Relaxed structures from a DFT study of Pt on Si's site at the Lomer edge dislocation in Si (Fd-3m)

They can include metastable forms and reference structures, such as a clean host or a free molecule. Learned potentials proposed many of the starting structures, and made any amorphous part.

The defect in the dipole's cell (PtSi559, charge +2), relaxed in r2SCAN:
560
Lattice="19.118 -19.3038 -1.9265 19.1181 19.3038 1.9234 0 0 15.3992" pbc="T T T"
Si 19.199 -17.251 -0.002
Si 21.212 -15.865 -0.004
Si 17.38 -15.845 -0.004
Si 15.898 -11.679 -0.002
Si 19.63 -11.737 -0.003
Si 23.469 -11.728 -0.003
Si 12.126 -11.562 -0.002
Si 25.449 -10.364 -0.003
Si 14.048 -10.293 -0.003
Si 17.785 -10.313 -0.003
Si 21.552 -10.34 -0.003
Si 8.276 -6.471 -0.001
Si 12.116 -6.471 -0.002
Si 15.828 -6.303 -0.003
Si 19.538 -6.177 -0.003
Si 23.406 -6.155 -0.003
Si 27.363 -6.035 -0.003
Si 31.286 -6.047 -0.003
Si 10.195 -5.233 -0.002
Si 6.493 -5.017 0
Si 13.899 -5.018 -0.003
Si 17.582 -4.805 -0.003
Si 21.407 -4.788 -0.002
Si 25.303 -4.734 -0.003
Si 33.343 -4.743 -0.002
Si 29.337 -4.586 -0.003
Si 9.005 -1.238 -0.002
Si 11.385 -1.239 -0.002
Si 5.417 -0.759 0
Si 14.971 -0.758 -0.002
Si 1.548 -0.706 0
Si 18.843 -0.691 -0.002
Si 26.729 -0.686 -0.003
Si 35.909 -0.668 -0.002
Si 31.966 -0.557 -0.003
Si 22.771 -0.524 -0.001
Si 24.002 2.093 1.787
Si 18.844 -18.592 1.922
Si 17.579 -14.489 1.921
Si 21.396 -14.494 1.921
Si 19.529 -13.106 1.921
Si 23.395 -13.131 1.922
Si 15.822 -12.992 1.922
Si 10.194 -9.017 1.924
Si 14.052 -9.009 1.923
Si 17.788 -8.974 1.921
Si 21.554 -8.947 1.921
Si 25.451 -8.928 1.922
Si 29.315 -8.927 1.923
Si 8.261 -7.745 1.924
Si 12.125 -7.746 1.924
Si 15.895 -7.617 1.922
Si 23.473 -7.561 1.921
Si 19.633 -7.549 1.92
Si 27.381 -7.482 1.922
Si 10.196 -3.989 1.923
Si 6.591 -3.717 1.925
Si 13.804 -3.718 1.922
Si 17.391 -3.447 1.92
Si 21.24 -3.384 1.896
Si 25.202 -3.333 1.92
Si 33.474 -3.347 1.924
Si 29.357 -3.151 1.943
Si 8.51 -2.471 1.923
Si 11.884 -2.472 1.923
Si 4.991 -2.09 1.925
Si 15.402 -2.09 1.922
Si 19.202 -2.034 1.918
Si 23.113 -1.969 1.903
Si 27.151 -1.951 1.928
Si 35.572 -2.021 1.923
Si 31.579 -1.906 1.925
Si 7.939 1.901 1.924
Si 12.44 1.9 1.923
Si 3.941 2.025 1.924
Si 16.433 2.029 1.923
Si 20.277 2.076 1.924
Si 34.516 2.093 1.92
Si 27.615 2.438 1.895
Si 30.995 2.472 1.919
Si 10.19 3.117 1.924
Si 6.043 3.349 1.923
Si 14.332 3.349 1.924
Si 18.268 3.45 1.927
Si 22.08 3.494 1.92
Si 25.675 3.664 1.878
Si 32.914 3.72 1.922
Si 29.29 3.973 1.914
Si 8.256 7.488 1.924
Si 12.129 7.486 1.924
Si 16.033 7.574 1.925
Si 19.868 7.574 1.928
Si 23.609 7.623 1.923
Si 27.377 7.74 1.922
Si 10.194 8.929 1.924
Si 14.056 8.936 1.924
Si 17.949 8.965 1.927
Si 21.721 8.987 1.926
Si 25.454 9.01 1.923
Si 29.309 9.008 1.923
Si 23.686 12.997 1.925
Si 16.116 13.137 1.925
Si 19.981 13.112 1.925
Si 18.114 14.501 1.925
Si 21.929 14.494 1.924
Si 19.2 -17.25 3.848
Si 21.212 -15.865 3.846
Si 17.381 -15.844 3.846
Si 15.896 -11.679 3.848
Si 19.629 -11.736 3.846
Si 23.469 -11.727 3.847
Si 12.123 -11.566 3.846
Si 25.449 -10.363 3.847
Si 14.045 -10.295 3.846
Si 17.784 -10.313 3.846
Si 21.551 -10.339 3.846
Si 8.277 -6.473 3.849
Si 12.115 -6.474 3.85
Si 15.829 -6.303 3.846
Si 19.545 -6.166 3.836
Si 23.402 -6.155 3.844
Si 27.359 -6.037 3.848
Si 10.195 -5.234 3.848
Si 13.899 -5.019 3.847
Si 17.583 -4.803 3.844
Si 21.416 -4.77 3.831
Si 25.298 -4.736 3.843
Si 33.342 -4.742 3.85
Si 9.005 -1.237 3.848
Si 11.385 -1.239 3.848
Si 5.417 -0.759 3.85
Si 14.972 -0.759 3.847
Si 18.844 -0.699 3.845
Si 22.72 -0.656 3.842
Si 35.905 -0.667 3.847
Si 26.676 -0.564 3.812
Si 31.962 -0.549 3.846
Si 7.547 0.552 3.849
Si 12.84 0.552 3.848
Si 3.604 0.673 3.848
Si 16.781 0.676 3.847
Si 20.655 0.723 3.84
Si 24.532 0.763 3.762
Si 34.09 0.764 3.846
Si 28.118 1.236 3.839
Si 30.499 1.238 3.843
Si 10.191 4.578 3.849
Si 6.169 4.746 3.848
Si 14.211 4.745 3.85
Si 25.586 4.979 3.822
Si 33.016 5.019 3.846
Si 29.305 5.22 3.838
Si 8.23 6.041 3.849
Si 12.152 6.04 3.849
Si 23.679 6.3 3.841
Si 27.373 6.441 3.83
Si 31.223 6.464 3.843
Si 25.457 10.292 3.848
Si 23.613 11.685 3.849
Si 20.311 17.256 3.848
Si 31.289 -6.052 3.856
Si 6.493 -5.017 3.85
Si 29.337 -4.597 3.859
Si 1.546 -0.705 3.85
Si 18.098 4.814 3.852
Si 21.908 4.828 3.856
Si 16.102 6.174 3.851
Si 19.962 6.205 3.853
Si 21.725 10.322 3.851
Si 14.061 10.368 3.85
Si 17.955 10.352 3.852
Si 16.038 11.737 3.851
Si 19.879 11.745 3.851
Si 12.138 11.815 3.851
Si 22.128 15.85 3.85
Si 18.3 15.871 3.851
Si 24.104 2.09 5.738
Si 18.844 -18.592 5.772
Si 17.581 -14.488 5.772
Si 21.396 -14.494 5.771
Si 19.529 -13.104 5.771
Si 23.395 -13.13 5.772
Si 15.823 -12.992 5.773
Si 10.186 -9.031 5.773
Si 14.05 -9.011 5.772
Si 17.79 -8.969 5.767
Si 21.552 -8.946 5.77
Si 25.449 -8.928 5.772
Si 29.314 -8.926 5.773
Si 12.118 -7.755 5.771
Si 8.261 -7.749 5.773
Si 15.894 -7.617 5.77
Si 23.47 -7.559 5.77
Si 19.636 -7.541 5.765
Si 27.378 -7.481 5.773
Si 10.195 -3.989 5.772
Si 6.59 -3.716 5.774
Si 13.803 -3.717 5.771
Si 17.387 -3.449 5.77
Si 21.22 -3.42 5.768
Si 25.168 -3.34 5.768
Si 33.464 -3.342 5.773
Si 29.316 -3.116 5.769
Si 8.509 -2.47 5.773
Si 11.883 -2.472 5.773
Si 4.99 -2.09 5.774
Si 15.4 -2.09 5.772
Si 19.2 -2.041 5.77
Si 23.067 -2.01 5.77
Si 35.566 -2.019 5.772
Si 27.059 -1.891 5.761
Si 31.566 -1.897 5.771
Si 7.941 1.901 5.774
Si 12.445 1.9 5.773
Si 3.941 2.025 5.774
Si 16.445 2.025 5.773
Si 20.303 2.055 5.771
Si 34.518 2.094 5.771
Si 27.621 2.465 5.767
Si 30.996 2.47 5.771
Si 10.192 3.117 5.774
Si 6.044 3.349 5.773
Si 14.341 3.347 5.774
Si 18.289 3.439 5.773
Si 22.121 3.457 5.767
Si 25.701 3.71 5.766
Si 32.915 3.719 5.771
Si 29.306 3.985 5.769
Si 8.256 7.488 5.774
Si 12.129 7.486 5.774
Si 16.034 7.573 5.776
Si 19.874 7.566 5.778
Si 23.613 7.612 5.77
Si 27.368 7.719 5.761
Si 10.194 8.929 5.774
Si 14.057 8.936 5.776
Si 17.953 8.96 5.777
Si 21.725 8.98 5.773
Si 25.455 9.003 5.77
Si 29.3 8.996 5.765
Si 23.687 12.996 5.775
Si 16.115 13.138 5.776
Si 19.981 13.112 5.776
Si 18.114 14.5 5.775
Si 21.93 14.494 5.775
Si 19.2 -17.25 7.698
Si 21.212 -15.865 7.696
Si 17.382 -15.844 7.696
Si 15.9 -11.674 7.697
Si 19.629 -11.735 7.696
Si 23.468 -11.727 7.697
Si 12.125 -11.565 7.701
Si 25.447 -10.363 7.697
Si 14.046 -10.294 7.698
Si 17.788 -10.305 7.696
Si 21.55 -10.337 7.697
Si 8.276 -6.473 7.697
Si 12.114 -6.475 7.694
Si 15.827 -6.304 7.695
Si 19.535 -6.18 7.697
Si 23.399 -6.158 7.697
Si 27.353 -6.032 7.697
Si 31.276 -6.036 7.697
Si 10.195 -5.233 7.697
Si 6.493 -5.017 7.698
Si 13.897 -5.02 7.694
Si 17.58 -4.805 7.696
Si 21.401 -4.791 7.697
Si 25.292 -4.734 7.697
Si 33.337 -4.739 7.697
Si 29.315 -4.571 7.697
Si 9.006 -1.237 7.698
Si 11.386 -1.239 7.697
Si 5.417 -0.759 7.699
Si 14.973 -0.759 7.697
Si 1.546 -0.705 7.7
Si 18.845 -0.703 7.697
Si 22.722 -0.663 7.698
Si 35.904 -0.667 7.697
Si 26.665 -0.553 7.697
Si 31.959 -0.549 7.697
Si 7.547 0.552 7.698
Si 12.841 0.552 7.698
Si 3.603 0.673 7.698
Si 16.784 0.674 7.698
Si 20.661 0.715 7.698
Si 24.533 0.761 7.698
Si 34.09 0.764 7.696
Si 28.118 1.239 7.698
Si 30.499 1.24 7.698
Si 10.192 4.577 7.698
Si 6.169 4.746 7.698
Si 14.215 4.743 7.699
Si 18.108 4.807 7.698
Si 21.928 4.807 7.699
Si 25.6 5.007 7.698
Si 33.016 5.019 7.697
Si 29.309 5.226 7.698
Si 8.231 6.041 7.698
Si 12.154 6.039 7.698
Si 16.109 6.168 7.698
Si 19.977 6.192 7.699
Si 23.681 6.303 7.699
Si 27.384 6.459 7.697
Si 31.227 6.468 7.697
Si 21.728 10.316 7.7
Si 25.459 10.286 7.698
Si 14.061 10.366 7.702
Si 17.955 10.352 7.699
Si 16.038 11.736 7.7
Si 19.882 11.741 7.7
Si 23.615 11.681 7.699
Si 12.138 11.813 7.704
Si 18.296 15.872 7.7
Si 22.126 15.85 7.699
Si 20.308 17.257 7.698
Si 18.844 -18.593 9.622
Si 17.58 -14.488 9.622
Si 21.396 -14.494 9.621
Si 19.528 -13.105 9.621
Si 23.394 -13.13 9.621
Si 15.823 -12.99 9.62
Si 10.194 -9.017 9.621
Si 14.053 -9.008 9.622
Si 17.792 -8.969 9.625
Si 21.553 -8.945 9.623
Si 25.449 -8.928 9.622
Si 29.314 -8.926 9.62
Si 8.262 -7.745 9.622
Si 12.125 -7.746 9.62
Si 15.896 -7.615 9.622
Si 23.471 -7.559 9.623
Si 19.637 -7.54 9.628
Si 27.378 -7.481 9.621
Si 10.195 -3.99 9.622
Si 6.591 -3.717 9.624
Si 13.802 -3.719 9.62
Si 17.386 -3.45 9.622
Si 21.219 -3.42 9.625
Si 25.168 -3.34 9.625
Si 33.464 -3.343 9.622
Si 29.316 -3.116 9.625
Si 8.509 -2.47 9.622
Si 11.882 -2.472 9.622
Si 4.99 -2.09 9.623
Si 15.399 -2.091 9.622
Si 19.2 -2.042 9.625
Si 23.067 -2.009 9.626
Si 35.567 -2.019 9.621
Si 27.059 -1.891 9.633
Si 31.566 -1.898 9.622
Si 7.941 1.901 9.623
Si 12.445 1.9 9.623
Si 3.941 2.025 9.623
Si 16.445 2.025 9.623
Si 20.303 2.055 9.624
Si 34.518 2.094 9.621
Si 27.621 2.465 9.628
Si 30.996 2.47 9.626
Si 10.192 3.117 9.623
Si 6.044 3.349 9.623
Si 14.341 3.347 9.623
Si 18.289 3.439 9.624
Si 22.12 3.457 9.631
Si 25.7 3.71 9.631
Si 32.915 3.718 9.622
Si 29.306 3.985 9.625
Si 8.255 7.488 9.623
Si 12.129 7.485 9.623
Si 16.036 7.57 9.622
Si 19.874 7.566 9.619
Si 23.614 7.612 9.628
Si 27.369 7.72 9.632
Si 10.193 8.928 9.623
Si 14.06 8.931 9.622
Si 17.953 8.96 9.621
Si 21.726 8.98 9.627
Si 25.455 9.003 9.625
Si 29.301 8.996 9.626
Si 23.686 12.996 9.623
Si 16.112 13.14 9.623
Si 19.98 13.112 9.623
Si 18.112 14.501 9.623
Si 21.929 14.494 9.623
Si 24.104 2.089 9.658
Si 19.199 -17.251 11.547
Si 21.211 -15.865 11.545
Si 17.38 -15.845 11.546
Si 15.898 -11.678 11.547
Si 19.63 -11.736 11.546
Si 23.469 -11.727 11.546
Si 12.127 -11.562 11.549
Si 25.448 -10.363 11.547
Si 14.048 -10.293 11.547
Si 17.785 -10.312 11.546
Si 21.552 -10.339 11.547
Si 8.276 -6.471 11.548
Si 12.116 -6.472 11.546
Si 15.829 -6.302 11.547
Si 31.289 -6.052 11.537
Si 27.36 -6.037 11.546
Si 10.196 -5.233 11.547
Si 6.493 -5.016 11.549
Si 13.9 -5.017 11.546
Si 17.583 -4.803 11.549
Si 33.342 -4.743 11.545
Si 29.337 -4.597 11.535
Si 9.005 -1.238 11.547
Si 11.385 -1.24 11.547
Si 5.417 -0.759 11.549
Si 14.972 -0.76 11.547
Si 1.546 -0.706 11.549
Si 18.844 -0.699 11.549
Si 35.905 -0.668 11.547
Si 31.962 -0.55 11.548
Si 7.547 0.552 11.548
Si 12.84 0.552 11.548
Si 3.603 0.672 11.548
Si 16.781 0.675 11.549
Si 34.09 0.763 11.545
Si 10.19 4.577 11.548
Si 6.169 4.746 11.547
Si 14.211 4.744 11.547
Si 18.099 4.813 11.545
Si 21.907 4.828 11.54
Si 33.017 5.021 11.546
Si 8.23 6.041 11.548
Si 12.152 6.039 11.547
Si 16.103 6.172 11.547
Si 19.962 6.205 11.544
Si 31.223 6.464 11.549
Si 21.725 10.322 11.548
Si 25.457 10.292 11.547
Si 14.061 10.366 11.544
Si 17.955 10.352 11.545
Si 16.038 11.736 11.546
Si 19.879 11.745 11.548
Si 23.613 11.685 11.547
Si 12.138 11.813 11.542
Si 22.126 15.85 11.549
Si 18.296 15.872 11.549
Si 20.308 17.257 11.547
Si 19.545 -6.166 11.558
Si 23.402 -6.155 11.55
Si 21.416 -4.77 11.563
Si 25.298 -4.736 11.55
Si 22.72 -0.657 11.553
Si 26.676 -0.564 11.582
Si 20.655 0.723 11.556
Si 24.532 0.762 11.635
Si 28.117 1.236 11.556
Si 30.499 1.238 11.552
Si 25.587 4.979 11.574
Si 29.306 5.221 11.556
Si 23.679 6.299 11.557
Si 27.373 6.441 11.563
Si 18.846 -18.593 13.472
Si 17.58 -14.489 13.471
Si 21.396 -14.494 13.471
Si 19.529 -13.106 13.471
Si 23.395 -13.131 13.471
Si 15.823 -12.992 13.471
Si 10.193 -9.017 13.472
Si 14.052 -9.008 13.472
Si 17.788 -8.974 13.471
Si 21.554 -8.947 13.472
Si 25.451 -8.928 13.472
Si 29.315 -8.927 13.471
Si 8.262 -7.745 13.473
Si 12.125 -7.746 13.472
Si 15.895 -7.617 13.471
Si 23.473 -7.561 13.473
Si 19.634 -7.548 13.473
Si 27.381 -7.482 13.472
Si 10.197 -3.989 13.472
Si 6.591 -3.717 13.474
Si 13.804 -3.717 13.471
Si 17.391 -3.447 13.473
Si 21.24 -3.384 13.498
Si 25.202 -3.333 13.473
Si 33.475 -3.347 13.471
Si 29.358 -3.151 13.451
Si 8.51 -2.47 13.472
Si 11.883 -2.472 13.472
Si 4.991 -2.09 13.474
Si 15.402 -2.089 13.473
Si 19.203 -2.034 13.478
Si 23.113 -1.968 13.492
Si 27.151 -1.951 13.466
Si 35.572 -2.021 13.471
Si 31.58 -1.907 13.469
Si 7.939 1.901 13.473
Si 12.44 1.9 13.473
Si 3.94 2.025 13.473
Si 16.432 2.028 13.472
Si 20.278 2.075 13.472
Si 34.516 2.093 13.472
Si 27.615 2.437 13.5
Si 30.996 2.473 13.476
Si 10.189 3.117 13.473
Si 6.043 3.348 13.472
Si 14.332 3.349 13.473
Si 18.269 3.448 13.471
Si 22.079 3.495 13.476
Si 25.674 3.664 13.519
Si 32.915 3.72 13.47
Si 29.289 3.972 13.48
Si 8.256 7.488 13.473
Si 12.128 7.486 13.472
Si 16.033 7.574 13.471
Si 19.868 7.574 13.469
Si 23.609 7.623 13.474
Si 27.377 7.74 13.471
Si 10.193 8.93 13.472
Si 14.056 8.936 13.471
Si 17.949 8.965 13.471
Si 21.721 8.987 13.473
Si 25.454 9.01 13.472
Si 29.309 9.008 13.469
Si 23.686 12.998 13.473
Si 16.116 13.137 13.472
Si 19.98 13.113 13.473
Si 18.113 14.501 13.473
Si 21.929 14.494 13.473
Si 24.001 2.093 13.608
Si 7.547 0.552 15.398
Si 12.839 0.552 15.398
Si 3.604 0.672 15.398
Si 16.777 0.68 15.398
Si 20.647 0.744 15.398
Pt 24.703 0.713 15.397
Si 34.091 0.759 15.395
Si 28.123 1.166 15.397
Si 30.511 1.234 15.397
Si 10.19 4.577 15.398
Si 6.169 4.746 15.397
Si 14.209 4.746 15.398
Si 18.095 4.817 15.398
Si 21.893 4.847 15.398
Si 25.604 5.026 15.397
Si 33.017 5.019 15.396
Si 29.309 5.228 15.397
Si 8.23 6.041 15.398
Si 12.15 6.04 15.398
Si 16.099 6.174 15.398
Si 19.952 6.218 15.398
Si 23.673 6.311 15.398
Si 27.39 6.47 15.396
Si 31.227 6.467 15.396
Si 21.724 10.323 15.399
Si 25.457 10.293 15.397
Si 14.061 10.368 15.397
Si 17.955 10.352 15.398
Si 16.038 11.736 15.398
Si 19.879 11.745 15.399
Si 23.613 11.685 15.398
Si 12.138 11.815 15.396
Si 22.128 15.85 15.399
Si 18.3 15.871 15.399
Si 20.311 17.256 15.397
